Relaxed structures from a DFT study of the reaction OH* + EtSH → SEt* + H2O (surface group's replacement) on hydroxylated bixbyite In2O3(111), with 3.4 bridging OH per nm²

They can include metastable forms and reference structures, such as a clean host or a free molecule. Learned potentials proposed many of the starting structures, and made any amorphous part.

A slab (C2H18In48O78S), relaxed in r2SCAN+rVV10 with the first 49 atoms held:
147
Lattice="14.3236 0 0 -7.1618 12.4046 0 0 0 27.5" pbc="T T F"
H 4.276 0.312 6.001
H 11.913 3.546 6
H 5.291 8.563 6
H 0.086 6.326 6.257
H -1.729 9.163 6.256
H 1.632 9.319 6.257
O 4.125 0.157 6.938
O 12.12 3.493 6.937
O 5.232 8.755 6.94
O -0.043 6.332 7.211
O 1.694 9.202 7.21
O -1.659 9.272 7.21
O 3.449 5.996 7.621
O -3.697 6.417 7.621
O 0.241 12.394 7.621
O 8.838 3.029 7.812
O 5.363 3.233 7.812
O 7.277 6.14 7.812
O 10.528 0.131 7.859
O 2.008 3.218 7.858
O 8.942 9.053 7.859
In -1.904 5.331 8.169
In 3.492 8.091 8.17
In -1.595 11.385 8.169
In 3.666 1.933 8.328
In 7.031 1.986 8.265
In 10.812 2.209 8.328
In 9.084 5.096 8.264
In 5.364 5.319 8.264
In 7 8.26 8.328
In -0.003 8.269 8.389
In 1.7 5.216 8.525
In -3.497 8.32 8.525
In 1.79 11.269 8.525
In 0.347 2.245 8.673
In -5.394 10.978 8.673
In 5.04 11.583 8.672
O 1.87 0.644 8.817
O 12.826 1.298 8.816
O 6.782 10.46 8.818
O -0.257 4.351 9.133
O 3.517 10.007 9.134
O -3.268 10.448 9.133
O 5.279 0.783 9.196
O 11.002 4.181 9.196
O 5.197 7.437 9.195
O -1.653 7.294 9.305
O 1.667 7.327 9.305
O -0.021 10.185 9.306
O 7.312 2.246 10.329
O 5.445 4.945 10.329
O 8.719 5.211 10.328
O 10.548 1.845 10.524
O 3.479 2.342 10.526
O 7.447 8.217 10.526
O 1.944 4.884 10.687
O -3.907 8.279 10.691
O 1.96 11.645 10.691
O 0.289 2.02 10.847
O -5.56 11.138 10.848
O 5.261 11.644 10.845
In 2.056 0.872 11.171
In 5.414 1.281 11.207
In 12.533 1.344 11.16
In 10.502 4.051 11.205
In 5.561 7.07 11.207
In 6.886 10.185 11.172
In 0.004 4.14 11.307
In -3.582 10.332 11.314
In 3.574 10.333 11.312
In 7.157 4.135 11.364
In 8.758 1.198 11.463
In 3.816 4.215 11.468
In 1.787 6.927 11.455
In 8.901 6.988 11.463
In -2.058 7.393 11.454
In 0.267 10.488 11.456
O -0.293 6.255 11.77
O 1.89 9.026 11.774
O -1.604 9.529 11.777
O -1.932 3.386 11.942
O 5.192 9.036 11.949
O -3.264 12.381 11.949
O 6.879 0.05 12.135
O 10.843 5.931 12.134
O 3.763 6.422 12.134
O 5.597 3.041 12.377
O 8.886 3.332 12.375
O 6.994 6.031 12.377
O 12.624 0.936 13.301
O 1.649 0.978 13.309
O 7.174 10.489 13.317
O 9.135 0.857 13.469
O 0.278 3.958 13.475
O 3.322 4.069 13.471
O 9.022 7.484 13.466
O -3.882 10.194 13.492
O 3.606 10.658 13.488
O 1.489 6.982 13.804
O -1.863 7.62 13.813
O 0.37 10.207 13.808
In -0.345 6.031 13.948
In 2.108 9.087 13.955
In -1.768 9.688 13.956
In -1.667 3.042 14.089
In 5.361 9.412 14.115
In -3.68 12.341 14.113
In 14.315 0.01 14.215
In 7.327 0.005 14.33
In 3.496 6.051 14.33
In 10.654 6.348 14.325
In 8.948 2.953 14.444
In 10.834 0.165 14.459
In 1.885 2.929 14.479
In 5.226 3.163 14.45
In 7.282 6.285 14.451
In 8.749 9.298 14.468
O -2.003 5.042 14.768
O 3.783 8.139 14.776
O -1.786 11.612 14.773
O 7.046 2.118 14.89
O 8.963 5.045 14.901
O 5.469 5.233 14.89
O 3.673 1.834 15.042
O 6.912 8.297 15.04
O 10.89 2.279 15.058
O 0.013 1.946 15.365
O -5.5 11.407 15.4
O 5.453 11.475 15.405
O 2.16 4.788 15.7
O -4.117 8.116 15.706
O 1.932 11.912 15.699
H -0.293 1.951 16.297
H 5.523 11.399 16.363
H -5.434 11.534 16.352
H 2.343 4.746 16.643
H -4.269 7.959 16.642
H 1.878 12.069 16.646
H 11.581 2.23 16.743
H -1.184 4.373 17.077
H 10.65 4.571 17.086
S 12.367 2.23 17.878
C -1.762 4.05 17.944
C 11.232 4.776 17.987
H -2.921 5.856 18.037
H -1.171 4.237 18.843
H 10.643 4.478 18.856

A slab (C2H18In48O78S), relaxed in r2SCAN+rVV10 with the first 49 atoms held:
147
Lattice="14.3236 0 0 -7.1618 12.4046 0 0 0 27.5" pbc="T T F"
H 4.276 0.312 6.001
H 11.913 3.546 6
H 5.291 8.563 6
H 0.086 6.326 6.257
H -1.729 9.163 6.256
H 1.632 9.319 6.257
O 4.125 0.157 6.938
O 12.12 3.493 6.937
O 5.232 8.755 6.94
O -0.043 6.332 7.211
O 1.694 9.202 7.21
O -1.659 9.272 7.21
O 3.449 5.996 7.621
O -3.697 6.417 7.621
O 0.241 12.394 7.621
O 8.838 3.029 7.812
O 5.363 3.233 7.812
O 7.277 6.14 7.812
O 10.528 0.131 7.859
O 2.008 3.218 7.858
O 8.942 9.053 7.859
In -1.904 5.331 8.169
In 3.492 8.091 8.17
In -1.595 11.385 8.169
In 3.666 1.933 8.328
In 7.031 1.986 8.265
In 10.812 2.209 8.328
In 9.084 5.096 8.264
In 5.364 5.319 8.264
In 7 8.26 8.328
In -0.003 8.269 8.389
In 1.7 5.216 8.525
In -3.497 8.32 8.525
In 1.79 11.269 8.525
In 0.347 2.245 8.673
In -5.394 10.978 8.673
In 5.04 11.583 8.672
O 1.87 0.644 8.817
O 12.826 1.298 8.816
O 6.782 10.46 8.818
O -0.257 4.351 9.133
O 3.517 10.007 9.134
O -3.268 10.448 9.133
O 5.279 0.783 9.196
O 11.002 4.181 9.196
O 5.197 7.437 9.195
O -1.653 7.294 9.305
O 1.667 7.327 9.305
O -0.021 10.185 9.306
O 7.317 2.256 10.322
O 5.456 4.945 10.325
O 8.723 5.216 10.328
O 10.553 1.846 10.523
O 3.478 2.342 10.522
O 7.447 8.218 10.525
O 1.94 4.884 10.69
O -3.91 8.28 10.687
O 1.964 11.639 10.693
O 0.291 2.02 10.849
O -5.563 11.14 10.849
O 5.252 11.643 10.853
In 2.056 0.872 11.168
In 5.413 1.286 11.201
In 12.535 1.343 11.166
In 10.507 4.052 11.205
In 5.567 7.072 11.203
In 6.882 10.187 11.166
In 0.003 4.139 11.312
In -3.583 10.333 11.31
In 3.563 10.324 11.335
In 7.165 4.137 11.364
In 8.759 1.199 11.45
In 3.821 4.217 11.45
In 1.792 6.931 11.461
In 8.903 6.99 11.461
In -2.058 7.398 11.451
In 0.274 10.487 11.463
O -0.29 6.254 11.773
O 1.896 9.013 11.814
O -1.611 9.531 11.761
O -1.929 3.386 11.948
O 5.194 9.037 11.947
O -3.267 12.384 11.947
O 6.877 0.067 12.114
O 10.85 5.933 12.133
O 3.771 6.413 12.119
O 5.605 3.042 12.371
O 8.892 3.336 12.373
O 6.994 6.035 12.378
O 12.649 0.938 13.31
O 1.651 0.978 13.314
O 7.182 10.477 13.314
O 9.143 0.849 13.449
O 0.27 3.946 13.497
O 3.333 4.06 13.451
O 9.027 7.485 13.462
O -3.878 10.198 13.491
O 3.597 10.641 13.532
O 0.36 10.252 13.737
O 1.499 6.947 13.832
O -1.858 7.634 13.809
In -0.355 6.03 13.941
In -1.758 9.705 13.938
In 2.075 9.07 14.042
In -1.691 3.051 14.109
In 5.366 9.394 14.106
In -3.673 12.342 14.11
In 7.16 12.399 14.209
In 7.331 0.014 14.304
In 3.529 6.033 14.304
In 10.655 6.347 14.324
In 8.973 2.953 14.441
In 5.246 3.15 14.442
In 10.84 0.175 14.457
In 1.9 2.928 14.458
In 7.289 6.283 14.451
In 8.758 9.294 14.465
O -2.006 5.054 14.776
O 3.826 8.096 14.761
O -1.784 11.623 14.776
O 7.065 2.117 14.892
O 8.966 5.048 14.896
O 5.486 5.213 14.898
O 3.682 1.836 15.045
O 10.897 2.267 15.045
O 6.927 8.296 15.052
O 0.032 1.938 15.402
O -5.495 11.405 15.404
O 5.474 11.468 15.412
O -4.105 8.118 15.711
O 1.938 11.977 15.742
O 2.238 4.737 15.751
H -0.825 7.507 16.22
H -0.105 1.948 16.355
H 5.553 11.368 16.367
H -5.414 11.522 16.356
H 2.644 4.557 16.605
H 1.649 6.88 16.563
H -4.296 7.934 16.636
H 1.854 12.384 16.61
S 1.362 9.277 16.742
H 2.686 9.33 16.966
C -0.388 7.245 17.191
C 1.102 7.535 17.239
H -0.576 6.183 17.355
H -0.935 7.817 17.944
H 1.491 7.411 18.25

A slab (C2H18In48O78S), relaxed in r2SCAN+rVV10 with the first 49 atoms held:
147
Lattice="14.3236 0 0 -7.1618 12.4046 0 0 0 27.5" pbc="T T F"
H 4.276 0.312 6.001
H 11.913 3.546 6
H 5.291 8.563 6
H 0.086 6.326 6.257
H -1.729 9.163 6.256
H 1.632 9.319 6.257
O 4.125 0.157 6.938
O 12.12 3.493 6.937
O 5.232 8.755 6.94
O -0.043 6.332 7.211
O 1.694 9.202 7.21
O -1.659 9.272 7.21
O 3.449 5.996 7.621
O -3.697 6.417 7.621
O 0.241 12.394 7.621
O 8.838 3.029 7.812
O 5.363 3.233 7.812
O 7.277 6.14 7.812
O 10.528 0.131 7.859
O 2.008 3.218 7.858
O 8.942 9.053 7.859
In -1.904 5.331 8.169
In 3.492 8.091 8.17
In -1.595 11.385 8.169
In 3.666 1.933 8.328
In 7.031 1.986 8.265
In 10.812 2.209 8.328
In 9.084 5.096 8.264
In 5.364 5.319 8.264
In 7 8.26 8.328
In -0.003 8.269 8.389
In 1.7 5.216 8.525
In -3.497 8.32 8.525
In 1.79 11.269 8.525
In 0.347 2.245 8.673
In -5.394 10.978 8.673
In 5.04 11.583 8.672
O 1.87 0.644 8.817
O 12.826 1.298 8.816
O 6.782 10.46 8.818
O -0.257 4.351 9.133
O 3.517 10.007 9.134
O -3.268 10.448 9.133
O 5.279 0.783 9.196
O 11.002 4.181 9.196
O 5.197 7.437 9.195
O -1.653 7.294 9.305
O 1.667 7.327 9.305
O -0.021 10.185 9.306
O 7.31 2.256 10.324
O 5.439 4.947 10.329
O 8.708 5.21 10.322
O 10.551 1.842 10.523
O 3.477 2.342 10.526
O 7.444 8.216 10.523
O 1.94 4.88 10.688
O -3.905 8.286 10.693
O 1.961 11.645 10.69
O 0.29 2.018 10.849
O 5.264 11.646 10.849
O -5.553 11.132 10.854
In 2.054 0.868 11.164
In 5.41 1.288 11.202
In 12.536 1.344 11.169
In 10.499 4.046 11.201
In 5.555 7.072 11.205
In 6.889 10.183 11.168
In -0.002 4.137 11.313
In -3.566 10.328 11.332
In 3.574 10.338 11.312
In 7.153 4.137 11.364
In 8.757 1.203 11.451
In 3.813 4.217 11.463
In 1.779 6.924 11.451
In 8.901 6.986 11.451
In -2.061 7.398 11.464
In 0.264 10.493 11.459
O -0.292 6.246 11.768
O 1.895 9.023 11.767
O -1.598 9.54 11.806
O -1.936 3.383 11.949
O -3.269 12.383 11.943
O 5.193 9.039 11.951
O 6.883 0.066 12.112
O 10.824 5.923 12.115
O 3.755 6.428 12.135
O 5.593 3.042 12.378
O 8.883 3.335 12.373
O 6.986 6.033 12.373
O 12.644 0.939 13.316
O 1.651 0.979 13.313
O 7.185 10.481 13.314
O 9.139 0.86 13.455
O 0.262 3.946 13.493
O 3.321 4.074 13.465
O 9.012 7.493 13.45
O -3.854 10.198 13.536
O 3.609 10.666 13.494
O -1.903 7.598 13.749
O 1.473 6.987 13.813
O 0.398 10.24 13.79
In -0.366 6.033 13.949
In 2.113 9.085 13.938
In -1.731 9.678 14.026
In -1.698 3.051 14.11
In 5.363 9.412 14.112
In -3.669 12.359 14.098
In 7.159 12.403 14.211
In 7.333 0.041 14.297
In 3.489 6.055 14.328
In 10.645 6.344 14.304
In 8.969 2.969 14.444
In 7.273 6.291 14.44
In 10.829 0.175 14.463
In 1.888 2.937 14.468
In 5.229 3.172 14.451
In 8.754 9.296 14.461
O -1.768 11.686 14.735
O -2.018 5.047 14.774
O 3.783 8.142 14.775
O 7.06 2.148 14.892
O 8.953 5.062 14.897
O 5.462 5.242 14.894
O 3.669 1.848 15.056
O 10.887 2.265 15.052
O 6.913 8.301 15.051
O 0.028 1.938 15.406
O -5.512 11.405 15.414
O 5.459 11.462 15.405
O 2.175 4.788 15.702
O 1.91 11.924 15.737
O -4.175 8.071 15.77
H -0.113 1.948 16.359
H 5.519 11.335 16.358
H -5.462 11.527 16.368
H 2.362 4.757 16.644
H 9.727 7.726 16.564
H -0.037 9.946 16.615
H 1.864 12.322 16.612
S -1.072 9.079 16.655
H -2.254 11.117 16.978
H -3.194 9.674 17.404
C -2.235 10.18 17.537
C -1.872 10.361 18.997
H -0.895 10.835 19.105
H -1.845 9.407 19.524
H -2.609 11.003 19.485

A slab (C2H18In48O78S), relaxed in r2SCAN+rVV10 with the first 49 atoms held:
147
Lattice="14.3236 0 0 -7.1618 12.4046 0 0 0 27.5" pbc="T T F"
H 4.276 0.312 6.001
H 11.913 3.546 6
H 5.291 8.563 6
H 0.086 6.326 6.257
H -1.729 9.163 6.256
H 1.632 9.319 6.257
O 4.125 0.157 6.938
O 12.12 3.493 6.937
O 5.232 8.755 6.94
O -0.043 6.332 7.211
O 1.694 9.202 7.21
O -1.659 9.272 7.21
O 3.449 5.996 7.622
O -3.696 6.416 7.621
O 0.241 12.394 7.621
O 8.838 3.029 7.812
O 5.363 3.233 7.812
O 7.277 6.14 7.812
O 10.528 0.13 7.859
O 2.008 3.218 7.858
O 8.942 9.052 7.859
In -1.904 5.331 8.169
In 3.492 8.091 8.17
In -1.595 11.385 8.169
In 3.666 1.933 8.328
In 7.031 1.986 8.265
In 10.812 2.209 8.328
In 9.084 5.096 8.264
In 5.364 5.319 8.264
In 7 8.26 8.328
In -0.003 8.269 8.389
In 1.7 5.216 8.525
In -3.497 8.32 8.525
In 1.79 11.269 8.525
In 0.347 2.245 8.673
In -5.394 10.978 8.673
In 5.04 11.583 8.672
O 1.87 0.644 8.817
O 12.826 1.298 8.816
O 6.782 10.46 8.818
O -0.257 4.351 9.133
O 3.517 10.007 9.134
O -3.268 10.448 9.133
O 5.279 0.783 9.196
O 11.002 4.181 9.196
O 5.198 7.437 9.195
O -1.653 7.294 9.305
O 1.667 7.327 9.305
O -0.021 10.185 9.306
O 7.288 2.245 10.341
O 5.441 4.925 10.323
O 8.703 5.2 10.322
O 10.54 1.842 10.524
O 3.471 2.351 10.55
O 7.465 8.213 10.518
O 1.936 4.88 10.714
O -3.895 8.273 10.687
O 1.952 11.654 10.685
O -5.557 11.126 10.841
O 5.263 11.645 10.841
O 0.295 2.03 10.852
In 2.05 0.855 11.142
In 5.401 1.288 11.208
In 12.535 1.346 11.161
In 10.493 4.037 11.204
In 5.617 7.075 11.175
In 6.886 10.184 11.156
In -0.014 4.16 11.346
In -3.57 10.317 11.309
In 3.571 10.338 11.307
In 7.145 4.133 11.364
In 8.748 1.198 11.465
In 3.801 4.221 11.511
In 1.767 6.932 11.457
In 8.922 6.975 11.451
In -2.046 7.373 11.477
In 0.264 10.49 11.455
O 1.895 9.04 11.756
O -1.599 9.522 11.778
O -1.937 3.375 11.939
O -0.295 6.248 11.85
O 5.2 9.034 11.941
O -3.269 12.372 11.933
O 3.819 6.414 12.042
O 6.858 0.053 12.136
O 10.82 5.922 12.106
O 5.53 3.073 12.389
O 8.869 3.325 12.377
O 6.994 6.023 12.384
O 1.637 0.923 13.281
O 12.623 0.923 13.296
O 7.193 10.479 13.296
O 9.105 0.845 13.469
O 0.263 3.941 13.532
O 9.023 7.481 13.452
O -3.874 10.182 13.485
O 3.602 10.673 13.47
O 3.263 4.185 13.633
O 1.637 6.968 13.686
O -1.891 7.609 13.801
O 0.367 10.199 13.788
In 2.107 9.095 13.952
In -1.756 9.66 13.965
In -1.721 3.042 14.104
In -0.312 6.073 14.121
In 5.384 9.453 14.097
In -3.662 12.3 14.09
In 3.674 6.216 14.157
In 7.13 12.38 14.204
In 10.642 6.325 14.31
In 0.153 12.399 14.329
In 1.846 2.805 14.373
In 7.315 6.304 14.45
In 10.815 0.169 14.458
In 8.955 2.946 14.454
In 5.235 3.178 14.464
In 8.759 9.291 14.463
O -2.087 5.012 14.717
O 3.826 8.21 14.792
O -1.783 11.586 14.785
O 7.033 2.125 14.89
O 8.943 5.037 14.901
O 5.481 5.264 14.897
O 3.683 1.816 14.966
O 10.87 2.241 15.048
O 6.917 8.307 15.033
O -0.037 1.864 15.355
O -5.499 11.401 15.392
O 5.449 11.427 15.394
O -4.154 8.11 15.706
O 1.91 11.877 15.68
H -0.039 1.932 16.315
H 5.523 11.294 16.345
H -5.42 11.508 16.346
O 1.853 3.731 16.449
H 1.478 4.681 16.488
S 0.586 6.471 16.463
H -4.312 7.957 16.641
H 1.852 11.941 16.636
H 2.728 3.744 16.852
H -2.082 7.638 17.013
H -1.378 5.238 17.104
C -0.787 6.013 17.591
C -1.65 7.217 17.923
H -1.064 7.998 18.41
H -0.333 5.597 18.493
H -2.467 6.929 18.592

A slab (C2H16In48O77S), relaxed in r2SCAN+rVV10 with the first 49 atoms held:
144
Lattice="14.3236 0 0 -7.1618 12.4046 0 0 0 27.5" pbc="T T F"
H 4.276 0.312 6.001
H 11.913 3.546 6
H 5.291 8.563 6
H 0.086 6.326 6.257
H -1.729 9.163 6.256
H 1.632 9.319 6.257
O 4.125 0.157 6.938
O 12.12 3.493 6.937
O 5.232 8.755 6.94
O -0.043 6.332 7.211
O 1.694 9.202 7.21
O -1.659 9.272 7.21
O 3.449 5.996 7.621
O -3.697 6.417 7.621
O 0.241 12.394 7.621
O 8.838 3.029 7.812
O 5.363 3.233 7.812
O 7.277 6.14 7.812
O 10.528 0.131 7.859
O 2.008 3.218 7.858
O 8.942 9.053 7.859
In -1.904 5.331 8.169
In 3.492 8.091 8.17
In -1.595 11.385 8.169
In 3.666 1.933 8.328
In 7.031 1.986 8.265
In 10.812 2.209 8.328
In 9.084 5.096 8.264
In 5.364 5.319 8.264
In 7 8.26 8.328
In -0.003 8.269 8.389
In 1.7 5.216 8.525
In -3.497 8.32 8.525
In 1.79 11.269 8.525
In 0.347 2.245 8.673
In -5.394 10.978 8.673
In 5.04 11.583 8.672
O 1.87 0.644 8.817
O 12.826 1.298 8.816
O 6.782 10.46 8.818
O -0.257 4.351 9.133
O 3.517 10.007 9.134
O -3.268 10.448 9.133
O 5.279 0.783 9.196
O 11.002 4.181 9.196
O 5.197 7.437 9.195
O -1.653 7.294 9.305
O 1.667 7.327 9.305
O -0.021 10.185 9.306
O 7.319 2.235 10.332
O 5.45 4.945 10.325
O 8.719 5.206 10.329
O 10.549 1.84 10.532
O 3.479 2.344 10.522
O 7.449 8.214 10.525
O 1.941 4.881 10.687
O -3.907 8.276 10.688
O 1.955 11.647 10.698
O 0.29 2.02 10.847
O -5.56 11.14 10.844
O 5.261 11.648 10.848
In 2.058 0.872 11.163
In 5.414 1.284 11.204
In 12.537 1.345 11.167
In 10.502 4.046 11.205
In 5.564 7.072 11.206
In 6.888 10.183 11.166
In 0.001 4.139 11.311
In -3.581 10.331 11.31
In 3.574 10.338 11.317
In 7.159 4.129 11.361
In 1.786 6.924 11.45
In 8.763 1.194 11.49
In 3.818 4.218 11.458
In 8.902 6.983 11.461
In -2.059 7.391 11.454
In 0.267 10.489 11.462
O -0.293 6.25 11.772
O 1.892 9.023 11.769
O -1.605 9.532 11.772
O -1.931 3.386 11.945
O 5.193 9.039 11.948
O -3.266 12.384 11.943
O 6.87 0.053 12.148
O 10.842 5.926 12.132
O 3.764 6.423 12.126
O 5.594 3.044 12.37
O 8.887 3.318 12.375
O 6.994 6.027 12.374
O 12.651 0.942 13.316
O 1.65 0.984 13.306
O 7.191 10.483 13.302
O 9.124 0.831 13.511
O 0.268 3.948 13.488
O 3.323 4.075 13.46
O 9.022 7.481 13.463
O -3.886 10.193 13.478
O 3.602 10.666 13.496
O 1.492 6.974 13.799
O -1.864 7.622 13.798
O 0.37 10.203 13.803
In 2.107 9.071 13.944
In -0.346 6.036 13.953
In -1.774 9.685 13.953
In -1.686 3.067 14.106
In 5.363 9.416 14.111
In -3.687 12.343 14.104
In -7.152 12.401 14.208
In 7.274 0.026 14.336
In 3.5 6.055 14.325
In 10.653 6.347 14.327
In 8.96 2.963 14.446
In 5.22 3.181 14.442
In 7.282 6.289 14.447
In 10.88 0.192 14.472
In 1.893 2.934 14.465
In 8.751 9.295 14.456
O -2 5.065 14.78
O 3.788 8.137 14.763
O -1.814 11.606 14.773
O 7.038 2.154 14.887
O 8.958 5.053 14.896
O 5.465 5.245 14.891
O 3.675 1.84 15.036
O 10.898 2.299 15.028
O 6.914 8.301 15.037
O 0.034 1.941 15.401
O -5.483 11.409 15.397
O 5.516 11.441 15.389
O 2.18 4.783 15.697
O -4.105 8.131 15.691
S 1.909 11.764 16.23
H 5.532 11.321 16.344
H -5.407 11.525 16.35
H -0.102 1.949 16.355
H 2.358 4.755 16.641
H -4.221 7.993 16.636
H 9.341 1.584 17.138
H 6.875 1.148 17.252
C 8.954 0.645 17.538
C 7.533 0.794 18.048
H 9.627 0.327 18.337
H -0.012 12.249 18.422
H 7.504 1.523 18.862

A slab (C2H16In48O77S), relaxed in r2SCAN+rVV10 with the first 49 atoms held:
144
Lattice="14.3236 0 0 -7.1618 12.4046 0 0 0 27.5" pbc="T T F"
H 4.276 0.312 6.001
H 11.913 3.546 6
H 5.291 8.563 6
H 0.086 6.326 6.257
H -1.729 9.163 6.256
H 1.632 9.319 6.257
O 4.125 0.157 6.938
O 12.12 3.493 6.937
O 5.232 8.755 6.94
O -0.043 6.332 7.211
O 1.694 9.202 7.21
O -1.659 9.272 7.21
O 3.449 5.996 7.621
O -3.697 6.417 7.621
O 0.241 12.394 7.621
O 8.838 3.029 7.812
O 5.363 3.233 7.812
O 7.277 6.14 7.812
O 10.528 0.131 7.859
O 2.008 3.218 7.858
O 8.942 9.053 7.859
In -1.904 5.331 8.169
In 3.492 8.091 8.17
In -1.595 11.385 8.169
In 3.666 1.933 8.328
In 7.031 1.986 8.265
In 10.812 2.209 8.328
In 9.084 5.096 8.264
In 5.364 5.319 8.264
In 7 8.26 8.328
In -0.003 8.269 8.389
In 1.7 5.216 8.525
In -3.497 8.32 8.525
In 1.79 11.269 8.525
In 0.347 2.245 8.673
In -5.394 10.978 8.673
In 5.04 11.583 8.672
O 1.87 0.644 8.817
O 12.826 1.298 8.816
O 6.782 10.46 8.818
O -0.257 4.351 9.133
O 3.517 10.007 9.134
O -3.268 10.448 9.133
O 5.279 0.783 9.196
O 11.002 4.181 9.196
O 5.197 7.437 9.195
O -1.653 7.294 9.305
O 1.667 7.327 9.305
O -0.021 10.185 9.306
O 7.321 2.234 10.333
O 5.452 4.945 10.325
O 8.72 5.201 10.331
O 10.548 1.838 10.536
O 3.478 2.346 10.521
O 7.45 8.212 10.524
O 1.942 4.884 10.688
O -3.909 8.273 10.687
O 1.954 11.647 10.699
O 0.292 2.022 10.846
O -5.56 11.14 10.843
O 5.262 11.648 10.847
In 2.058 0.873 11.16
In 5.413 1.286 11.202
In 12.538 1.345 11.163
In 10.501 4.041 11.206
In 5.565 7.069 11.205
In 6.888 10.182 11.164
In 0.003 4.142 11.309
In -3.584 10.33 11.308
In 3.574 10.336 11.316
In 7.16 4.126 11.364
In 8.761 1.191 11.499
In 3.818 4.22 11.457
In 1.788 6.93 11.454
In 8.903 6.98 11.461
In -2.06 7.39 11.453
In 0.267 10.487 11.463
O -0.29 6.253 11.773
O 1.898 9.025 11.777
O -1.609 9.531 11.766
O -1.929 3.386 11.942
O 5.196 9.038 11.945
O -3.266 12.384 11.943
O 6.868 0.058 12.145
O 10.842 5.922 12.132
O 3.765 6.423 12.127
O 5.591 3.045 12.37
O 8.887 3.31 12.382
O 6.995 6.025 12.375
O 12.659 0.941 13.312
O 1.65 0.986 13.303
O 7.194 10.48 13.301
O 9.117 0.82 13.53
O 0.272 3.952 13.486
O 3.322 4.079 13.461
O 9.023 7.475 13.463
O -3.889 10.191 13.475
O 3.612 10.672 13.49
O 1.491 6.985 13.807
O -1.868 7.621 13.796
O 0.359 10.206 13.778
In -1.778 9.683 13.946
In -0.344 6.041 13.953
In 2.106 9.09 13.963
In -1.677 3.07 14.1
In 5.365 9.415 14.107
In -3.691 12.343 14.101
In -7.147 12.399 14.203
In 7.254 0.029 14.333
In 3.498 6.061 14.324
In 10.654 6.342 14.326
In 5.215 3.184 14.44
In 7.282 6.286 14.448
In 10.893 0.194 14.468
In 1.894 2.937 14.465
In 8.959 2.955 14.456
In 8.752 9.291 14.455
O -1.996 5.066 14.781
O 3.79 8.142 14.762
O -1.823 11.6 14.778
O 7.027 2.15 14.883
O 8.958 5.047 14.897
O 5.464 5.247 14.892
O 3.672 1.839 15.036
O 10.908 2.299 15.017
O 6.915 8.299 15.038
O 0.037 1.943 15.398
O -5.48 11.409 15.394
O 5.525 11.443 15.389
O 2.178 4.785 15.698
O -4.105 8.129 15.692
S 1.927 11.621 16.16
H 5.554 11.315 16.343
H -5.401 11.531 16.346
H -0.099 1.955 16.352
H 2.361 4.754 16.641
H -4.226 7.99 16.635
H 8.026 1.879 17.16
H 9.799 1.987 17.216
C 8.918 1.571 17.712
C 9.003 0.059 17.787
H 0.966 12.046 18.288
H 2.722 12.142 18.345
H 8.86 1.994 18.718
